Relaxed point defects in MgIn2O4 (P4122)

Each is one defect in a periodic cell, named by the atoms that it adds and removes. Nearby atoms may have rearranged, and its site needn't be the most stable one. Unless it was free, the lattice is the bulk crystal's, which may come from another functional.

Mn in place of one Mg atom (In32Mg15MnO64, charge +3, atomic moments summing to 3.8 μB), relaxed in r2SCAN:
112
Lattice="-12.5554 0 0 0 -12.5554 0 -6.2777 -6.2777 8.8832" pbc="T T T"
In -3.174 -11.059 0.006
O -1.4 -9.665 0.025
O -7.824 -9.561 0.041
In -9.418 -4.79 0
O -7.811 -3.302 0.049
O -1.53 -3.284 0.045
O -7.815 -12.479 0.125
O -1.385 -12.37 0.078
O -7.798 -6.188 0.138
O -1.522 -6.211 0.13
In -11.018 -7.83 1.129
In -4.732 -7.818 1.11
In -11.012 -1.586 1.134
In -4.727 -1.578 1.106
O -12.603 -11.028 1.932
O -9.26 -11.02 2.142
O -6.359 -11.032 2.079
O -12.645 -4.756 2.081
O -6.368 -4.757 2.082
O -2.967 -14.067 2.235
Mg -14.052 -12.565 2.226
Mg -7.764 -12.56 2.214
O -2.951 -11.029 2.152
In -14.075 -9.403 2.248
In -7.759 -9.413 2.22
Mg -14.052 -6.276 2.22
Mg -7.775 -6.274 2.22
O -2.976 -4.75 2.161
O -9.26 -4.747 2.177
In -14.05 -3.146 2.222
In -7.775 -3.145 2.218
O -12.661 -14.06 2.343
O -9.265 -14.08 2.258
O -9.271 -7.825 2.26
O -2.988 -7.817 2.26
O -6.37 -14.087 2.351
O -12.662 -7.824 2.352
O -6.371 -7.792 2.358
In -10.963 -10.996 3.322
In -4.71 -10.99 3.325
In -11.005 -4.72 3.329
In -4.711 -4.72 3.306
O -14.067 -12.617 4.289
O -7.803 -12.647 4.301
O -14.087 -6.364 4.313
O -7.801 -6.362 4.322
O -14.094 -15.53 4.394
O -7.797 -15.548 4.405
In -9.412 -14.052 4.444
Mg -12.554 -14.043 4.438
Mg -6.273 -14.046 4.432
In -3.13 -14.035 4.429
O -14.092 -9.267 4.397
O -7.814 -9.256 4.393
Mg -12.561 -7.768 4.448
In -9.421 -7.774 4.441
Mg -6.278 -7.765 4.441
O -11.018 -15.532 4.481
O -4.741 -15.545 4.479
O -11.035 -9.267 4.468
O -4.74 -9.251 4.48
In -3.146 -7.758 4.452
O -11.032 -12.639 4.553
O -4.746 -12.644 4.562
O -11.03 -6.369 4.576
O -4.766 -6.34 4.588
In -14.118 -10.998 5.573
In -7.828 -11 5.55
In -14.12 -4.715 5.554
In -7.87 -4.724 5.556
O -12.463 -14.068 6.517
O -6.171 -14.103 6.524
O -12.462 -7.807 6.524
O -6.173 -7.783 6.534
In -4.757 -15.681 6.63
O -15.845 -14.093 6.619
O -9.563 -14.1 6.621
O -15.867 -7.788 6.643
O -9.569 -7.8 6.623
O -15.883 -17.306 6.725
O -9.572 -17.298 6.736
In -11.076 -15.69 6.658
Mg -11.059 -12.551 6.658
Mg -4.781 -12.554 6.657
O -15.858 -11.029 6.714
O -9.572 -11.026 6.7
In -11.062 -9.422 6.658
In -4.783 -9.424 6.655
Mg -11.073 -6.282 6.664
Mg -4.781 -6.288 6.65
O -12.474 -17.308 6.799
O -12.465 -11.035 6.795
O -6.188 -11.036 6.797
O -6.23 -17.31 6.946
In -7.821 -7.862 7.741
In -14.099 -14.095 7.767
In -7.816 -14.105 7.751
In -14.104 -7.854 7.766
O -17.309 -12.489 8.748
O -11.035 -12.464 8.742
O -17.447 -18.648 8.8
O -11.009 -15.839 8.839
O -17.301 -9.563 8.835
O -11.022 -9.582 8.83
O -11.018 -6.199 8.755
In -15.659 -17.339 8.871
Mg -12.556 -17.347 8.878
Mn -6.277 -17.329 8.881
O -17.432 -15.944 8.855
Mg -12.557 -11.058 8.876
In -9.414 -11.068 8.873
Mg -6.277 -11.069 8.879

Mn in place of one Mg atom (In32Mg15MnO64, charge +1, atomic moments summing to 3.9 μB), relaxed in r2SCAN:
112
Lattice="-12.5554 0 0 0 -12.5554 0 -6.2777 -6.2777 8.8832" pbc="T T T"
Mg -6.278 -11.069 0
O -7.785 -9.56 0.047
O -1.47 -9.629 0.022
In -9.413 -4.778 0.001
O -1.535 -3.316 0.044
O -7.813 -12.47 0.131
O -1.554 -12.502 0.116
O -7.801 -6.185 0.14
O -1.523 -6.21 0.133
O -7.805 -3.295 0.051
In -10.986 -7.8 1.125
In -4.729 -7.829 1.103
In -10.999 -1.57 1.121
In -4.732 -1.577 1.105
O -12.616 -11.043 1.946
O -6.358 -11.03 2.086
O -12.643 -4.761 2.085
O -6.362 -4.751 2.087
Mg -14.072 -12.585 2.201
Mg -7.758 -12.557 2.221
O -9.251 -11.017 2.162
O -2.967 -11.027 2.162
In -14.07 -9.408 2.221
In -7.752 -9.408 2.227
Mg -14.046 -6.28 2.219
Mg -7.759 -6.271 2.226
O -2.981 -4.756 2.169
O -9.258 -4.744 2.18
In -14.049 -3.151 2.219
In -7.766 -3.141 2.227
O -12.653 -14.074 2.34
O -9.26 -14.081 2.263
O -2.991 -14.099 2.259
O -12.651 -7.821 2.344
O -9.247 -7.802 2.275
O -2.987 -7.815 2.26
O -6.365 -14.084 2.359
O -6.357 -7.792 2.363
In -10.979 -10.999 3.31
In -4.714 -10.995 3.332
In -10.999 -4.719 3.331
In -4.716 -4.717 3.322
O -14.07 -12.622 4.277
O -7.801 -12.645 4.308
O -14.087 -6.365 4.307
O -7.793 -6.356 4.329
O -14.091 -15.534 4.393
O -7.798 -15.544 4.415
Mg -12.557 -14.042 4.431
In -9.414 -14.046 4.441
Mg -6.273 -14.041 4.442
In -3.134 -14.037 4.432
O -14.088 -9.271 4.378
O -7.807 -9.253 4.401
Mg -12.56 -7.767 4.435
In -9.419 -7.767 4.44
Mg -6.275 -7.76 4.446
In -3.143 -7.762 4.445
O -11.022 -15.531 4.479
O -4.745 -15.546 4.501
O -11.038 -12.637 4.55
O -11.038 -9.27 4.46
O -4.741 -9.252 4.484
O -4.748 -12.64 4.573
O -11.036 -6.37 4.569
O -4.759 -6.345 4.594
In -7.834 -10.999 5.549
In -14.116 -4.718 5.549
In -14.119 -11.001 5.555
In -7.855 -4.72 5.565
O -12.467 -14.073 6.514
O -6.179 -14.085 6.531
O -12.477 -7.812 6.516
O -6.184 -7.785 6.538
O -15.83 -14.064 6.608
O -9.572 -14.096 6.614
In -11.075 -9.429 6.647
O -15.858 -7.796 6.631
O -9.589 -7.819 6.607
In -11.076 -15.693 6.656
In -4.75 -15.662 6.663
Mg -11.071 -12.554 6.653
Mg -4.783 -12.543 6.659
O -15.853 -11.014 6.708
O -9.577 -11.029 6.698
In -4.788 -9.416 6.659
Mg -11.084 -6.288 6.656
Mg -4.773 -6.285 6.663
O -9.582 -4.75 6.717
O -15.866 -4.746 6.716
O -12.475 -17.311 6.796
O -12.475 -11.04 6.793
O -6.191 -11.03 6.796
O -6.212 -17.305 6.922
In -7.85 -7.878 7.749
In -14.097 -14.095 7.774
In -7.831 -14.11 7.757
In -14.108 -7.842 7.774
O -17.308 -12.454 8.745
O -11.039 -12.473 8.737
O -11.053 -6.207 8.745
O -17.37 -18.687 8.779
O -11.008 -15.851 8.835
O -17.256 -15.813 8.835
O -17.302 -9.56 8.834
O -11.021 -9.583 8.826
In -9.447 -17.368 8.881
In -15.662 -17.317 8.88
Mn -6.28 -17.339 8.873
Mg -12.555 -11.066 8.881
In -9.42 -11.082 8.874
Mg -6.28 -11.071 8.881

Mn in place of one Mg atom (In32Mg15MnO64, charge +2, atomic moments summing to 2.9 μB), loosely relaxed in r2SCAN:
112
Lattice="-12.5554 0 0 0 -12.5554 0 -6.2777 -6.2777 8.8832" pbc="T T T"
Mn -12.553 -11.053 0.006
Mg -6.276 -11.075 0.004
In -3.178 -11.063 0.012
O -1.404 -9.666 0.034
O -7.823 -9.566 0.047
Mg -12.554 -4.801 0.004
In -9.415 -4.8 0.013
Mg -6.276 -4.794 0.005
O -7.814 -12.485 0.13
O -1.381 -12.372 0.084
O -7.799 -6.194 0.146
O -1.52 -6.218 0.139
O -7.812 -3.309 0.056
O -1.53 -3.289 0.052
In -11.009 -7.823 1.14
In -4.737 -7.817 1.114
In -11.006 -1.594 1.146
In -4.732 -1.587 1.116
O -12.6 -11.032 1.939
O -9.261 -11.025 2.148
O -6.356 -11.037 2.083
O -12.643 -4.762 2.087
O -6.367 -4.76 2.089
O -2.966 -14.071 2.239
Mg -14.054 -12.572 2.239
Mg -7.755 -12.565 2.224
O -2.949 -11.036 2.158
In -7.751 -9.418 2.231
Mg -14.049 -6.279 2.228
Mg -7.766 -6.277 2.226
O -9.262 -4.753 2.187
O -2.976 -4.757 2.171
In -14.049 -3.154 2.23
In -7.768 -3.151 2.227
O -12.66 -14.065 2.348
O -9.264 -14.082 2.263
In -14.077 -9.407 2.26
O -9.267 -7.832 2.267
O -2.989 -7.823 2.265
O -6.369 -14.09 2.36
O -12.66 -7.832 2.358
O -6.367 -7.798 2.368
In -10.957 -11.006 3.338
In -4.715 -11 3.332
In -11.003 -4.731 3.337
In -4.719 -4.727 3.309
O -7.802 -12.65 4.309
O -14.068 -12.621 4.295
O -14.089 -6.37 4.319
O -7.797 -6.368 4.332
O -7.794 -15.551 4.418
O -14.094 -15.536 4.403
In -9.411 -14.054 4.449
In -15.686 -14.04 4.436
Mg -12.555 -14.047 4.447
Mg -6.272 -14.045 4.436
O -14.09 -9.275 4.404
O -7.81 -9.261 4.405
In -9.42 -7.777 4.447
Mg -6.275 -7.769 4.444
O -4.74 -15.552 4.487
O -11.02 -15.539 4.486
O -11.036 -9.274 4.473
O -4.737 -9.259 4.488
In -15.701 -7.763 4.458
Mg -12.559 -7.768 4.456
O -11.034 -12.646 4.561
O -4.742 -12.648 4.573
O -11.029 -6.375 4.584
O -4.763 -6.345 4.597
In -14.113 -11.004 5.585
In -7.829 -11.007 5.555
In -14.117 -4.722 5.559
In -7.871 -4.728 5.554
O -12.464 -14.076 6.523
O -6.17 -14.109 6.533
O -12.462 -7.811 6.531
O -6.17 -7.786 6.543
In -4.754 -15.685 6.633
O -15.844 -14.1 6.628
O -9.564 -14.11 6.628
O -9.568 -7.804 6.632
O -15.882 -17.313 6.735
O -9.569 -17.303 6.744
In -11.079 -15.696 6.661
Mg -11.065 -12.556 6.666
Mg -4.782 -12.557 6.663
O -15.855 -11.034 6.722
O -9.57 -11.031 6.705
In -11.063 -9.429 6.665
In -4.782 -9.431 6.661
O -15.865 -7.794 6.654
Mg -11.075 -6.287 6.668
Mg -4.777 -6.293 6.653
O -12.475 -17.315 6.809
O -12.464 -11.039 6.804
O -6.188 -11.04 6.806
O -6.23 -17.313 6.954
In -7.823 -7.873 7.746
In -14.095 -14.095 7.777
In -7.821 -14.104 7.753
In -14.099 -7.866 7.777
O -11.032 -12.47 8.745
O -17.45 -18.649 8.808
O -11.008 -15.843 8.845
O -17.311 -12.494 8.751
O -17.3 -9.566 8.84
O -11.018 -9.586 8.838
O -11.016 -6.206 8.761
In -15.653 -17.342 8.88
O -17.427 -15.944 8.862
In -9.415 -11.078 8.879
